Relaxed structures: F-43m InAs(110) on Fd-3m Bi2Sn2O7(110)

3 cells of InAs(110) on 1 of Bi2Sn2O7(110), with [1-1-2] along [1-10]; the film is strained by +0.6% and +0.6% in the plane and −0.4% along its normal. The learned potential PET-MAD placed the film on the substrate, for up to three pairs of terminations. DFT then relaxed up to 6 Å on each side of the interface, with the rest of the substrate held and the rest of the film rigid, and the same atoms of each slab alone.

The interface (33 As, 20 Bi, 33 In, 70 O and 20 Sn atoms), relaxed in r2SCAN+rVV10:
176
Lattice="7.5026 0 0 0 10.6103 0 0 0 56" pbc="T T F"
O 1.162 7.92 6.513
O 5.667 8.4 6.583
Bi 3.982 9.717 6.899
Sn 7.355 9.354 7.065
O 1.327 0.117 7.263
O 5.915 0.245 7.326
Bi 1.624 6.994 8.337
O 3.705 0.93 8.458
O 3.426 8.52 8.572
O 4.085 4.672 8.789
Sn 1.729 1.243 8.867
O 7.471 2.264 8.886
O 7.377 5.555 8.933
O 0.13 8.498 8.898
Sn 5.66 1.369 8.978
Bi 5.396 6.329 9.012
O 2.171 2.694 10.264
O 1.603 10.588 10.436
O 5.955 10.568 10.372
O 5.252 2.572 10.511
Bi 0.252 4.082 10.602
Sn 3.759 3.959 10.671
Bi 3.635 9.12 10.803
Sn 7.491 9.263 10.783
O 2.199 5.226 11.117
O 5.225 5.378 11.052
O 1.601 8.015 11.125
O 5.96 7.955 11.092
O 3.751 0 12.611
Bi 1.876 1.326 12.611
Bi 5.627 1.326 12.611
O 0 2.653 12.611
O 3.751 3.116 12.611
O 0 5.769 12.611
Sn 1.876 6.631 12.611
Sn 5.627 6.631 12.611
O 3.751 7.494 12.611
O 0 10.147 12.611
O 2.203 5.305 14.159
O 5.299 5.305 14.159
O 1.548 7.958 14.159
O 5.955 7.958 14.159
Bi 0 3.979 14.487
Sn 3.751 3.979 14.487
Sn 0 9.284 14.487
Bi 3.751 9.284 14.487
O 1.548 0 14.814
O 5.955 0 14.814
O 2.203 2.653 14.814
O 5.299 2.653 14.814
O 3.751 0.463 16.362
Sn 1.876 1.326 16.362
Sn 5.627 1.326 16.362
O 0 2.189 16.362
O 3.751 4.842 16.362
O 0 5.305 16.362
Bi 1.876 6.631 16.362
Bi 5.627 6.631 16.362
O 3.751 7.958 16.362
O 0 8.421 16.362
O 1.548 0 17.91
O 5.955 0 17.91
O 2.203 2.653 17.91
O 5.299 2.653 17.91
Bi 0 3.979 18.238
Sn 3.751 3.979 18.238
Sn 0 9.284 18.238
Bi 3.751 9.284 18.238
O 2.203 5.305 18.565
O 5.299 5.305 18.565
O 1.548 7.958 18.565
O 5.955 7.958 18.565
Bi 5.423 1.514 19.992
O 7.5 5.768 20.042
O 7.401 2.511 20.069
O 3.898 3.25 20.145
Sn 1.852 6.624 20.075
Sn 5.655 6.595 20.103
O 3.764 7.439 20.118
O 0.159 10.045 20.148
O 3.683 10.484 20.185
Bi 1.679 1.101 20.315
O 5.989 7.961 21.604
O 2.222 5.374 21.675
O 1.515 7.875 21.686
O 5.215 5.389 21.784
Bi 4.016 9.109 21.933
Sn 0.049 9.256 22.036
Sn 3.667 3.979 22.062
Bi 0.004 3.707 22.236
O 5.888 10.462 22.239
O 2.036 2.754 22.305
O 5.047 2.522 22.378
O 1.343 0.156 22.494
Bi 1.839 6.527 23.593
Sn 5.57 1.132 23.736
O 0.189 5.241 23.766
O 7.24 2.188 23.901
O 3.727 4.881 23.924
Bi 5.471 6.183 23.868
O 0.122 8.304 23.856
O 3.756 0.249 24.004
O 4.142 7.973 24.028
Sn 1.841 1.519 24.2
O 5.99 10.415 25.238
Sn 0.015 9.105 25.636
Bi 4.115 9.367 25.668
O 1.209 0.054 25.923
O 1.496 7.858 26.419
O 5.956 8.085 26.412
As 6.615 4.581 27.511
As 4.081 1.166 27.684
In 1.63 0.357 28
In 6.424 7.074 28.213
As 1.307 8.268 28.205
In 4.315 3.672 28.261
In 5.135 0.31 29.922
In 0.094 3.828 29.866
As 0.131 1.192 29.986
As 2.642 4.621 30.019
In 2.784 7.222 30.1
As 5.15 8.271 30.124
In 1.417 0.287 32.117
As 3.927 1.132 32.131
As 6.436 4.681 32.106
As 1.422 8.236 32.127
In 3.943 3.769 32.172
In 6.452 7.322 32.19
In 5.172 0.262 34.279
As 0.163 1.151 34.278
In 0.17 3.799 34.279
As 2.663 4.688 34.278
In 2.671 7.335 34.279
As 5.164 8.225 34.278
In 1.421 0.262 36.423
As 3.914 1.151 36.423
In 3.922 3.799 36.423
As 6.415 4.688 36.423
In 6.423 7.335 36.423
As 1.413 8.225 36.423
In 5.172 0.262 38.568
As 0.163 1.151 38.567
In 0.17 3.799 38.568
As 2.663 4.688 38.567
In 2.671 7.335 38.568
As 5.164 8.225 38.567
In 1.421 0.262 40.712
As 3.914 1.151 40.712
In 3.922 3.799 40.712
As 6.415 4.688 40.712
In 6.423 7.335 40.712
As 1.413 8.225 40.712
In 5.172 0.262 42.856
As 0.163 1.151 42.856
In 0.17 3.799 42.856
As 2.663 4.688 42.856
In 2.671 7.335 42.856
As 5.164 8.225 42.856
In 1.435 0.249 44.967
As 3.937 1.132 45.02
In 3.936 3.786 44.967
As 6.438 4.669 45.02
In 6.437 7.322 44.967
As 1.437 8.205 45.02
As 0.15 1.15 47.115
As 2.651 4.687 47.115
As 5.152 8.224 47.115
In 5.162 0.26 47.221
In 0.161 3.797 47.221
In 2.662 7.333 47.221
In 4.276 3.532 48.792
In 6.777 7.069 48.792
In 1.775 10.606 48.792
As 4.072 1.024 49.52
As 6.572 4.561 49.52
As 1.571 8.098 49.52

The strained slab of F-43m InAs(110) alone (33 As and 33 In atoms), relaxed in r2SCAN+rVV10:
66
Lattice="7.5026 0 0 0 10.6103 0 0 0 35.84" pbc="T T F"
As 4.071 1.369 6.967
As 6.572 4.906 6.967
As 1.57 8.442 6.967
In 1.775 0.34 7.696
In 4.276 3.877 7.696
In 6.776 7.414 7.695
In 5.162 0.604 9.267
In 0.161 4.141 9.267
In 2.662 7.678 9.267
As 0.15 1.495 9.373
As 2.651 5.031 9.373
As 5.152 8.568 9.373
In 1.435 0.593 11.52
As 3.938 1.476 11.468
In 3.936 4.13 11.52
As 6.439 5.013 11.468
In 6.437 7.666 11.52
As 1.437 8.549 11.468
In 5.172 0.606 13.631
As 0.163 1.495 13.631
In 0.171 4.143 13.631
As 2.664 5.032 13.631
In 2.671 7.679 13.631
As 5.165 8.569 13.631
In 1.421 0.606 15.776
As 3.914 1.495 15.775
In 3.922 4.143 15.776
As 6.415 5.032 15.775
In 6.423 7.679 15.776
As 1.413 8.569 15.775
In 5.172 0.606 17.92
As 0.163 1.495 17.92
In 0.171 4.143 17.92
As 2.664 5.032 17.92
In 2.671 7.679 17.92
As 5.165 8.569 17.92
In 1.421 0.606 20.064
As 3.914 1.495 20.064
In 3.922 4.143 20.064
As 6.415 5.032 20.064
In 6.423 7.679 20.064
As 1.413 8.569 20.064
In 5.172 0.606 22.209
As 0.163 1.495 22.208
In 0.171 4.143 22.209
As 2.664 5.032 22.208
In 2.671 7.679 22.209
As 5.165 8.569 22.208
In 1.435 0.593 24.319
In 3.936 4.13 24.319
In 6.437 7.667 24.319
As 3.938 1.476 24.373
As 6.439 5.013 24.373
As 1.437 8.549 24.373
As 0.15 1.494 26.467
As 2.651 5.031 26.467
As 5.152 8.568 26.467
In 5.163 0.604 26.574
In 0.161 4.141 26.574
In 2.662 7.677 26.574
In 1.775 0.34 28.144
In 4.276 3.876 28.144
In 6.777 7.413 28.144
As 4.072 1.368 28.873
As 6.573 4.905 28.873
As 1.571 8.442 28.873
